Relaxed point defects in TlScSiS4 (C2/m)

Each is one defect in a periodic cell, named by the atoms that it adds and removes. Nearby atoms may have rearranged, and its site needn't be the most stable one. Unless it was free, the lattice is the bulk crystal's, which may come from another functional.

Hf in place of one Sc atom (HfS32Sc7Si8Tl8, charge -1, atomic moments summing to 1.2 μB), relaxed in r2SCAN:
56
Lattice="-11.2957 0 -0.1681 -5.4351 7.7695 8.0006 5.4351 7.7695 -8.0006" pbc="T T T"
S 1.365 7.773 -7.311
S -4.649 7.803 -6.805
Si -2.483 7.781 -6.835
S -1.688 6.019 -5.98
S -1.714 9.533 -5.959
Tl 0.307 7.803 -4.327
Tl -0.5 3.856 -3.801
Tl -6.104 7.719 -3.844
Tl -0.482 11.687 -3.732
S -9.814 5.592 -2.261
S -9.767 9.948 -2.268
S -9.758 2.076 -2.227
S -4.077 6.016 -2.169
S -4.147 9.505 -2.16
S -9.773 13.436 -2.247
Si -8.993 3.864 -1.38
S -6.844 3.888 -1.436
Si -8.996 11.69 -1.363
S -6.848 11.661 -1.405
Si -3.319 7.77 -1.282
S -1.181 7.775 -1.322
S -7.226 7.763 -0.91
S -1.573 3.823 -0.812
S -1.565 11.679 -0.8
Sc -11.29 9.771 -0.173
Sc -5.655 1.936 -0.079
Sc -5.639 5.829 -0.104
Sc -5.658 9.665 -0.088
Sc -5.644 13.636 -0.087
Hf 0.002 1.856 -0.004
Sc -0.004 5.733 0.002
Sc -0.01 13.701 0.008
S -9.721 3.819 0.63
S -9.727 11.67 0.635
S -4.073 7.757 0.72
Si -7.973 7.75 1.095
S -10.112 7.755 1.144
Si -2.306 3.85 1.197
S -4.451 11.637 1.228
Si -2.301 11.668 1.195
S -4.455 3.882 1.255
S -1.518 2.067 2.041
S -7.167 6.007 1.966
S -7.188 9.492 1.99
S -1.514 5.578 2.101
S -1.495 9.929 2.081
S -1.573 13.422 2.101
Tl -10.784 3.871 3.601
Tl -10.809 11.699 3.565
Tl -5.178 7.764 3.656
Tl -11.599 7.773 4.157
S -9.584 6.034 5.796
S -9.613 9.543 5.808
S -6.652 7.81 6.639
Si -8.816 7.795 6.668
S -12.66 7.782 7.145

Hf in place of one Sc atom (HfS32Sc7Si8Tl8, atomic moments summing to 0.6 μB), loosely relaxed in r2SCAN:
56
Lattice="-11.2957 0 -0.1681 -5.4351 7.7695 8.0006 5.4351 7.7695 -8.0006" pbc="T T T"
S 1.366 7.778 -7.289
S -4.659 7.792 -6.869
Si -2.496 7.786 -6.872
S -1.711 6.028 -6.009
S -1.732 9.534 -5.989
Tl 0.273 7.796 -4.311
Tl -0.534 3.881 -3.821
Tl -6.122 7.725 -3.835
Tl -0.495 11.662 -3.733
S -9.802 5.591 -2.257
S -9.758 9.93 -2.268
S -9.781 2.112 -2.231
S -4.096 6.011 -2.165
S -4.147 9.498 -2.163
S -9.795 13.422 -2.243
Si -8.987 3.877 -1.361
S -6.85 3.883 -1.424
Si -8.994 11.678 -1.372
S -6.843 11.668 -1.413
Si -3.323 7.764 -1.286
S -1.184 7.77 -1.329
S -7.228 7.764 -0.903
S -1.575 3.841 -0.816
S -1.573 11.661 -0.799
Hf -11.285 1.915 -0.171
Sc -11.287 9.748 -0.177
Sc -5.659 1.917 -0.078
Sc -5.643 5.854 -0.096
Sc -5.657 9.67 -0.088
Sc -5.636 13.629 -0.09
Sc -0.004 5.745 0
Sc -0.018 13.625 0.014
S -9.726 11.657 0.63
S -9.709 3.834 0.653
S -4.072 7.758 0.719
S -10.113 7.749 1.15
Si -7.973 7.749 1.103
S -4.452 3.871 1.249
Si -2.314 3.865 1.188
S -4.457 11.637 1.238
Si -2.308 11.652 1.201
S -1.479 2.104 2.042
S -7.158 6.009 1.972
S -7.187 9.491 1.992
S -1.527 5.587 2.096
S -1.501 9.912 2.077
S -1.56 13.406 2.095
Tl -10.763 3.92 3.64
Tl -5.158 7.761 3.648
Tl -10.803 11.678 3.559
Tl -11.574 7.775 4.143
S -9.539 6.044 5.823
S -9.598 9.542 5.83
Si -8.792 7.807 6.699
S -6.637 7.802 6.669
S -12.653 7.776 7.117

Hf in place of one Sc atom (HfS72Sc17Si18Tl18, charge +1), relaxed in r2SCAN:
126
Lattice="-0.2128 -11.6542 -8.0846 -0.2128 11.6542 -8.0846 16.7308 0 -7.8325" pbc="T T T"
Tl 11.113 -0.001 -20.305
Tl 16.033 -0.024 -19.633
S 6.745 -1.742 -18.162
S 6.753 1.751 -18.163
S 12.404 -5.644 -18.067
S 12.399 -2.149 -18.078
S 12.393 2.147 -18.083
S 12.39 5.637 -18.082
Si 7.538 0.002 -17.288
S 9.681 0.004 -17.329
Si 13.178 -3.892 -17.196
S 15.329 -3.899 -17.238
Si 13.175 3.892 -17.206
S 15.326 3.893 -17.245
S 3.659 0.016 -16.907
S 9.298 -3.885 -16.808
S 9.301 3.887 -16.807
S 14.956 -7.833 -16.738
S 14.944 -0.006 -16.719
S 14.944 7.771 -16.723
Sc 5.228 -1.91 -16.089
Sc 5.249 1.917 -16.086
Sc 10.864 -5.788 -16.001
Sc 10.87 -1.972 -16.003
Sc 10.875 1.977 -16.001
Sc 10.868 5.802 -16.006
Sc 16.514 -5.842 -15.919
Sc 16.515 1.91 -15.92
Sc 16.514 9.657 -15.919
S 6.798 0.001 -15.279
S 12.442 -3.884 -15.191
S 12.446 3.893 -15.198
S 0.761 0.047 -14.873
Si 2.939 0.032 -14.906
S 6.414 -3.879 -14.757
Si 8.56 -3.881 -14.799
S 6.419 3.888 -14.758
Si 8.564 3.89 -14.801
S 12.064 -7.783 -14.663
Si 14.185 -7.775 -14.732
S 12.062 -0.002 -14.668
Si 14.2 -0.006 -14.715
S 12.065 7.774 -14.667
Si 14.202 7.777 -14.715
S 3.673 -1.723 -14.024
S 3.706 1.766 -14.015
S 15.027 -9.533 -13.883
S 15 -6.054 -13.856
S 9.353 -5.625 -13.922
S 9.352 -2.137 -13.926
S 9.353 2.144 -13.926
S 9.352 5.635 -13.927
S 15.003 -1.747 -13.839
S 15.001 1.738 -13.84
S 14.998 6.029 -13.843
S 15.008 9.517 -13.838
Tl 0.064 -3.878 -12.406
Tl 5.728 -7.76 -12.341
Tl 5.719 0.007 -12.312
Tl 0.123 3.925 -12.299
Tl 5.715 7.771 -12.325
Tl 11.346 -3.874 -12.236
Tl 11.335 3.9 -12.247
Tl 4.96 -3.874 -11.768
Tl 4.97 3.894 -11.755
Tl 10.576 -7.765 -11.66
Tl 10.583 0.003 -11.692
Tl 16.182 3.913 -11.701
Tl 10.593 7.765 -11.677
Tl 16.243 -3.877 -11.596
S 1.307 -1.743 -10.165
S 1.303 1.743 -10.165
S 1.311 6.036 -10.159
S 1.295 9.523 -10.164
S 1.282 -9.534 -10.116
S 1.302 -6.055 -10.146
S 6.954 -5.621 -10.081
S 6.952 -2.134 -10.078
S 6.956 2.147 -10.076
S 6.951 5.638 -10.076
S 12.636 -1.719 -9.982
S 12.597 1.772 -9.988
Si 2.119 -7.773 -9.267
S 4.24 -7.779 -9.338
Si 2.107 0 -9.29
S 4.245 0.006 -9.336
Si 2.106 7.784 -9.287
S 4.242 7.782 -9.337
Si 7.746 -3.877 -9.204
S 9.891 -3.872 -9.245
Si 7.742 3.894 -9.201
S 9.886 3.896 -9.244
Si 13.366 0.037 -9.1
S 15.545 0.054 -9.131
S 3.863 -3.892 -8.813
S 3.86 3.885 -8.805
S 9.51 -0.004 -8.723
Hf -0.21 -9.694 -8.083
Sc -0.208 -1.91 -8.085
Sc -0.207 5.857 -8.082
Sc 5.446 -5.789 -8.001
Sc 5.43 -1.972 -8.004
Sc 5.437 1.977 -7.999
Sc 5.432 5.801 -8
Sc 11.084 -1.91 -7.912
Sc 11.052 1.919 -7.919
S 1.347 -7.825 -7.261
S 1.362 0.002 -7.285
S 1.362 7.781 -7.28
S 7.006 -3.878 -7.196
S 7.004 3.894 -7.195
S 12.648 0.024 -7.097
S 0.977 -3.907 -6.765
Si 3.129 -3.895 -6.807
S 0.98 3.885 -6.758
Si 3.131 3.888 -6.797
S 6.627 -0.003 -6.674
Si 8.77 -0.002 -6.714
S 3.906 -5.646 -5.936
S 3.906 -2.151 -5.926
S 3.916 2.143 -5.92
S 3.913 5.633 -5.92
S 9.565 -1.746 -5.841
S 9.553 1.746 -5.838
Tl 0.276 -0.02 -4.373
Tl 5.196 -0.002 -3.699

Hf in place of one Sc atom (HfS32Sc7Si8Tl8, charge +1), relaxed in HSE06:
56
Lattice="-11.2957 0 -0.1681 -5.4351 7.7695 8.0006 5.4351 7.7695 -8.0006" pbc="T T T"
S 1.354 7.777 -7.266
S -4.674 7.803 -6.887
Si -2.505 7.791 -6.919
S -1.742 6.04 -6.052
S -1.758 9.528 -6.018
Tl 0.23 7.8 -4.312
Tl -0.517 3.897 -3.86
Tl -6.103 7.726 -3.803
Tl -0.47 11.646 -3.74
S -9.793 2.122 -2.2
S -9.806 5.6 -2.213
S -4.096 6.011 -2.153
S -9.754 9.918 -2.25
S -9.8 13.405 -2.224
S -4.144 9.503 -2.14
S -6.854 3.88 -1.408
Si -8.987 11.664 -1.365
S -6.843 11.669 -1.405
Si -8.978 3.884 -1.345
Si -3.339 7.764 -1.272
S -1.196 7.761 -1.314
S -7.214 7.768 -0.901
S -1.549 3.822 -0.827
S -1.57 11.656 -0.813
Sc -5.654 1.91 -0.079
Sc -5.642 5.864 -0.098
Sc -5.657 9.676 -0.077
Sc -5.638 13.63 -0.098
Hf 0.003 1.958 -0.01
Sc -0.007 5.807 0.006
Sc 0.008 9.743 -0.014
Sc -0.008 13.532 0.006
S -9.726 11.65 0.638
S -9.745 3.819 0.656
S -4.084 7.76 0.726
S -10.1 7.743 1.139
Si -7.956 7.748 1.099
S -4.445 3.864 1.235
Si -2.32 3.871 1.173
S -4.452 11.651 1.231
Si -2.307 11.65 1.191
S -1.469 2.117 2.014
S -7.16 6.001 1.959
S -7.191 9.491 1.99
S -1.534 5.596 2.057
S -1.502 9.908 2.051
S -1.533 13.396 2.071
Tl -5.175 7.747 3.626
Tl -10.826 11.666 3.569
Tl -10.78 3.933 3.688
Tl -11.536 7.776 4.132
S -9.512 6.05 5.847
S -9.582 9.537 5.857
Si -8.791 7.807 6.737
S -6.622 7.821 6.703
S -12.643 7.782 7.086

Hf in place of one Sc atom (HfS32Sc7Si8Tl8, atomic moments summing to 0.6 μB), loosely relaxed in HSE06:
56
Lattice="-11.2957 0 -0.1681 -5.4351 7.7695 8.0006 5.4351 7.7695 -8.0006" pbc="T T T"
S 1.356 7.775 -7.31
Si -2.475 7.787 -6.858
S -4.627 7.77 -6.849
S -1.678 6.034 -6.011
S -1.71 9.531 -5.983
Tl 0.299 7.804 -4.316
Tl -0.512 3.857 -3.815
Tl -6.089 7.721 -3.821
Tl -0.463 11.683 -3.716
S -9.766 9.946 -2.262
S -9.756 2.094 -2.236
S -9.818 5.565 -2.234
S -4.091 6.012 -2.153
S -9.79 13.434 -2.222
S -4.149 9.496 -2.136
S -6.858 3.881 -1.41
Si -9.002 11.686 -1.356
S -6.854 11.666 -1.398
Si -8.992 3.856 -1.339
Si -3.325 7.761 -1.27
S -1.189 7.768 -1.312
S -7.21 7.763 -0.903
S -1.551 3.836 -0.825
S -1.553 11.671 -0.807
Hf -11.28 1.845 -0.189
Sc -11.283 9.769 -0.185
Sc -5.658 1.918 -0.078
Sc -5.637 5.85 -0.101
Sc -5.661 9.678 -0.078
Sc -5.635 13.621 -0.098
Sc -0.009 5.748 0.008
Sc -0.019 13.68 0.017
S -9.743 11.669 0.635
S -9.741 3.834 0.653
S -4.087 7.762 0.724
S -10.106 7.745 1.135
Si -7.97 7.75 1.093
Si -2.306 3.849 1.163
S -4.439 3.863 1.233
S -4.446 11.641 1.221
Si -2.299 11.675 1.182
S -1.487 2.09 2.025
S -7.155 6.009 1.952
S -7.194 9.492 1.981
S -1.522 5.564 2.083
S -1.485 9.939 2.055
S -1.571 13.429 2.08
Tl -10.84 11.709 3.541
Tl -10.779 3.894 3.632
Tl -5.191 7.757 3.637
Tl -11.602 7.768 4.138
S -9.567 6.036 5.81
S -9.633 9.529 5.822
Si -8.818 7.795 6.677
S -6.667 7.78 6.651
S -12.644 7.773 7.13

Hf in place of one Sc atom (HfS32Sc7Si8Tl8, charge -1, atomic moments summing to 1.2 μB), loosely relaxed in HSE06:
56
Lattice="-11.2957 0 -0.1681 -5.4351 7.7695 8.0006 5.4351 7.7695 -8.0006" pbc="T T T"
S 1.356 7.761 -7.322
S -4.616 7.811 -6.764
Si -2.469 7.773 -6.823
S -1.65 6.019 -5.979
S -1.687 9.528 -5.964
Tl 0.307 7.8 -4.338
Tl -6.069 7.735 -3.863
Tl -0.451 3.836 -3.771
Tl -0.444 11.698 -3.709
S -9.765 9.954 -2.25
S -9.716 2.064 -2.23
S -9.821 5.578 -2.235
S -4.085 6.022 -2.151
S -9.767 13.442 -2.236
S -4.142 9.497 -2.139
Si -9.004 3.845 -1.356
S -6.852 3.89 -1.406
S -6.857 11.657 -1.39
Si -3.32 7.768 -1.262
S -1.187 7.772 -1.299
Si -9.005 11.7 -1.344
S -7.212 7.771 -0.914
S -1.543 3.819 -0.812
S -1.548 11.704 -0.81
Sc -11.301 13.793 -0.15
Sc -5.654 1.92 -0.076
Sc -5.643 5.845 -0.103
Sc -5.653 9.675 -0.082
Sc -5.647 13.63 -0.094
Hf 0.003 1.77 -0.014
Sc -0.003 5.721 0.004
Sc 0.004 9.799 -0.013
S -9.749 3.805 0.638
S -9.743 11.684 0.642
S -4.085 7.755 0.73
S -10.107 7.754 1.119
Si -7.973 7.755 1.079
Si -2.298 3.836 1.178
S -4.451 3.886 1.224
S -4.442 11.639 1.212
Si -2.293 11.685 1.172
S -1.547 2.056 2.024
S -7.16 6.019 1.95
S -7.192 9.491 1.976
S -1.507 5.572 2.077
S -1.493 9.944 2.057
S -1.584 13.431 2.096
Tl -10.857 11.71 3.542
Tl -10.823 3.844 3.575
Tl -5.211 7.77 3.678
Tl -11.602 7.776 4.167
S -9.613 6.029 5.791
S -9.644 9.539 5.815
S -6.686 7.801 6.603
Si -8.831 7.787 6.655
S -12.657 7.779 7.153
